Relaxed structures: Pnma YScO3(001) on Amm2 BaTiO3(010)

1 cell of YScO3(001) on 2 of BaTiO3(010), with [100] along [001]; the film is strained by +0.7% and −0.5% in the plane and +0.0% along its normal. The learned potential PET-MAD placed the film on the substrate, for up to three pairs of terminations. DFT then relaxed up to 6 Å on each side of the interface, with the rest of the substrate held and the rest of the film rigid, and the same atoms of each slab alone.

The interface (14 Ba, 84 O, 14 Sc, 14 Ti and 14 Y atoms), relaxed in r2SCAN+rVV10:
140
Lattice="0 5.6833 0 -7.9432 0 0 0 0 51.2" pbc="T T F"
O -5.959 1.417 6.589
O -1.988 1.417 6.589
Ba -7.94 0.006 7.649
Ba -3.968 0.006 7.649
O -3.977 3.015 7.747
O -0.005 3.015 7.747
Ti -5.948 2.628 7.832
Ti -1.976 2.628 7.832
O -5.961 4.432 9.133
O -1.989 4.432 9.133
O -5.957 1.513 9.252
O -1.985 1.513 9.252
O -3.975 0.065 10.582
O -0.003 0.065 10.582
Ba -7.94 2.854 10.632
Ba -3.969 2.854 10.632
Ti -5.951 5.599 10.578
Ti -1.98 5.599 10.578
O -5.957 1.513 12.042
O -1.986 1.513 12.042
O -5.957 4.354 11.996
O -1.986 4.354 11.996
Ba -3.972 0.007 13.436
Ba 0 0.007 13.436
Ti -5.957 2.783 13.436
Ti -1.986 2.783 13.436
O -3.972 2.919 13.436
O 0 2.919 13.436
O -5.957 1.513 14.83
O -1.986 1.513 14.83
O -5.957 4.354 14.876
O -1.986 4.354 14.876
O -3.972 0.078 16.27
O 0 0.078 16.27
Ba -3.972 2.849 16.27
Ba 0 2.849 16.27
Ti -5.957 5.625 16.27
Ti -1.986 5.625 16.27
O -5.957 1.513 17.71
O -1.986 1.513 17.71
O -5.957 4.354 17.664
O -1.986 4.354 17.664
Ba -3.972 0.007 19.104
Ba 0 0.007 19.104
Ti -5.957 2.783 19.104
Ti -1.986 2.783 19.104
O -3.972 2.919 19.104
O 0 2.919 19.104
O -5.958 1.519 20.489
O -1.974 1.518 20.489
O -5.959 4.364 20.561
O -1.97 4.363 20.56
O -3.944 0.078 21.899
Ba -3.982 2.87 21.937
Ba -0.011 2.853 21.923
Ti -5.999 5.646 21.949
Ti -2.049 5.647 21.947
O -7.911 0.077 21.973
O -5.89 1.538 23.345
O -2.041 1.539 23.346
O -5.903 4.383 23.371
O -2.031 4.382 23.371
O -7.94 2.898 24.644
Ba -3.979 0.07 24.721
Ba -0.007 5.642 24.73
Ti -6.023 2.803 24.811
Ti -1.937 2.804 24.814
O -3.965 2.941 25.063
O -6.158 1.439 26.04
O -1.781 1.441 26.042
O -6.241 4.044 26.415
O -1.698 4.046 26.413
O -3.972 5.39 27.276
Y -0.002 2.696 27.407
Y -3.977 3.148 27.385
Sc -5.935 0.119 27.686
Sc -2.01 0.119 27.686
O -0.001 0.498 28.119
O -5.403 1.937 28.612
O -2.546 1.938 28.61
O -5.628 4.892 29.444
O -2.316 4.894 29.444
O -0.002 3.324 29.494
Y -3.973 0.546 30.195
Sc -5.957 3.03 30.296
Sc -1.99 3.03 30.292
Y -0.002 5.499 30.392
O -3.973 2.716 30.978
O -6.523 1.319 31.344
O -1.424 1.32 31.343
O -6.504 4.128 31.971
O -1.451 4.128 31.97
O -3.973 5.542 32.3
Y -0.005 2.676 32.894
Sc -5.957 0.184 33.002
Sc -1.985 0.184 33.002
Y -3.967 3.377 33.108
O -0.001 0.505 33.702
O -5.413 1.924 34.034
O -2.523 1.921 34.035
O -5.413 4.767 34.679
O -2.522 4.764 34.679
O -0.001 3.346 35.011
Y -3.966 0.536 35.605
Sc -5.958 3.026 35.711
Sc -1.987 3.028 35.711
Y -0.005 5.517 35.817
O -3.974 2.702 36.412
O -6.504 1.286 36.743
O -1.453 1.287 36.742
O -6.504 4.128 37.389
O -1.451 4.128 37.389
O -3.973 5.542 37.719
Y -0.005 2.676 38.313
Sc -5.957 0.184 38.42
Sc -1.985 0.184 38.421
Y -3.967 3.377 38.527
O -0.001 0.505 39.121
O -5.413 1.924 39.453
O -2.523 1.921 39.453
O -5.375 4.766 40.072
O -2.564 4.764 40.074
O 0 3.358 40.417
Y -3.969 0.553 41.008
Sc -5.975 3.068 41.115
Sc -1.966 3.066 41.118
Y -0.002 5.518 41.286
O -3.971 2.698 41.793
O -6.414 1.279 42.079
O -1.541 1.27 42.075
O -6.51 4.233 42.743
O -1.431 4.228 42.745
O -3.971 5.501 43.557
Sc -6.002 0.397 43.824
Sc -1.937 0.396 43.828
Y -7.939 2.768 43.812
Y -3.969 3.227 43.873
O -7.941 0.497 44.346
O -5.771 2.263 44.603
O -2.166 2.262 44.606

The strained slab of Pnma YScO3(001) alone (42 O, 14 Sc and 14 Y atoms), relaxed in r2SCAN+rVV10:
70
Lattice="0 5.6833 0 -7.9432 0 0 0 0 32" pbc="T T F"
O -6.149 3.821 7.115
O -1.799 3.821 7.114
O -3.975 5.569 7.382
Y -0.002 2.84 7.833
Y -3.974 3.314 7.881
Sc -5.916 5.682 7.901
Sc -2.034 5.681 7.901
O -0.003 0.564 8.176
O -5.41 1.844 8.956
O -2.539 1.842 8.956
O -5.516 4.809 9.649
O -2.44 4.804 9.645
O -0.004 3.373 9.91
Y -3.975 0.559 10.435
Sc -5.942 3.006 10.595
Sc -2.007 3.005 10.593
Y 0 5.515 10.703
O -3.974 2.716 11.287
O -6.535 1.307 11.63
O -1.411 1.307 11.63
O -6.505 4.146 12.26
O -1.452 4.147 12.26
O -3.973 5.561 12.589
Y -0.006 2.695 13.184
Sc -5.958 0.203 13.291
Sc -1.985 0.203 13.292
Y -3.968 3.396 13.397
O -0.002 0.524 13.991
O -5.413 1.943 14.323
O -2.524 1.94 14.324
O -5.414 4.786 14.968
O -2.523 4.783 14.968
O -0.001 3.365 15.3
Y -3.967 0.555 15.894
Sc -5.959 3.045 16
Sc -1.988 3.047 16
Y -0.005 5.536 16.106
O -3.974 2.721 16.701
O -6.505 1.305 17.032
O -1.453 1.306 17.032
O -6.505 4.146 17.679
O -1.452 4.147 17.679
O -3.973 5.561 18.008
Y -0.006 2.695 18.602
Sc -5.958 0.203 18.71
Sc -1.985 0.203 18.71
Y -3.968 3.396 18.816
O -0.002 0.524 19.41
O -5.413 1.943 19.742
O -2.524 1.94 19.743
O -5.376 4.785 20.362
O -2.565 4.783 20.363
O -0.001 3.377 20.706
Y -3.97 0.572 21.297
Sc -5.976 3.087 21.404
Sc -1.967 3.085 21.407
Y -0.003 5.537 21.575
O -3.972 2.717 22.083
O -6.415 1.298 22.368
O -1.542 1.29 22.364
O -1.432 4.247 23.035
O -6.511 4.252 23.032
O -3.972 5.52 23.847
Sc -6.003 0.415 24.113
Sc -1.938 0.414 24.117
Y -7.939 2.787 24.101
Y -3.97 3.246 24.163
O -7.942 0.516 24.635
O -5.772 2.282 24.892
O -2.167 2.281 24.895
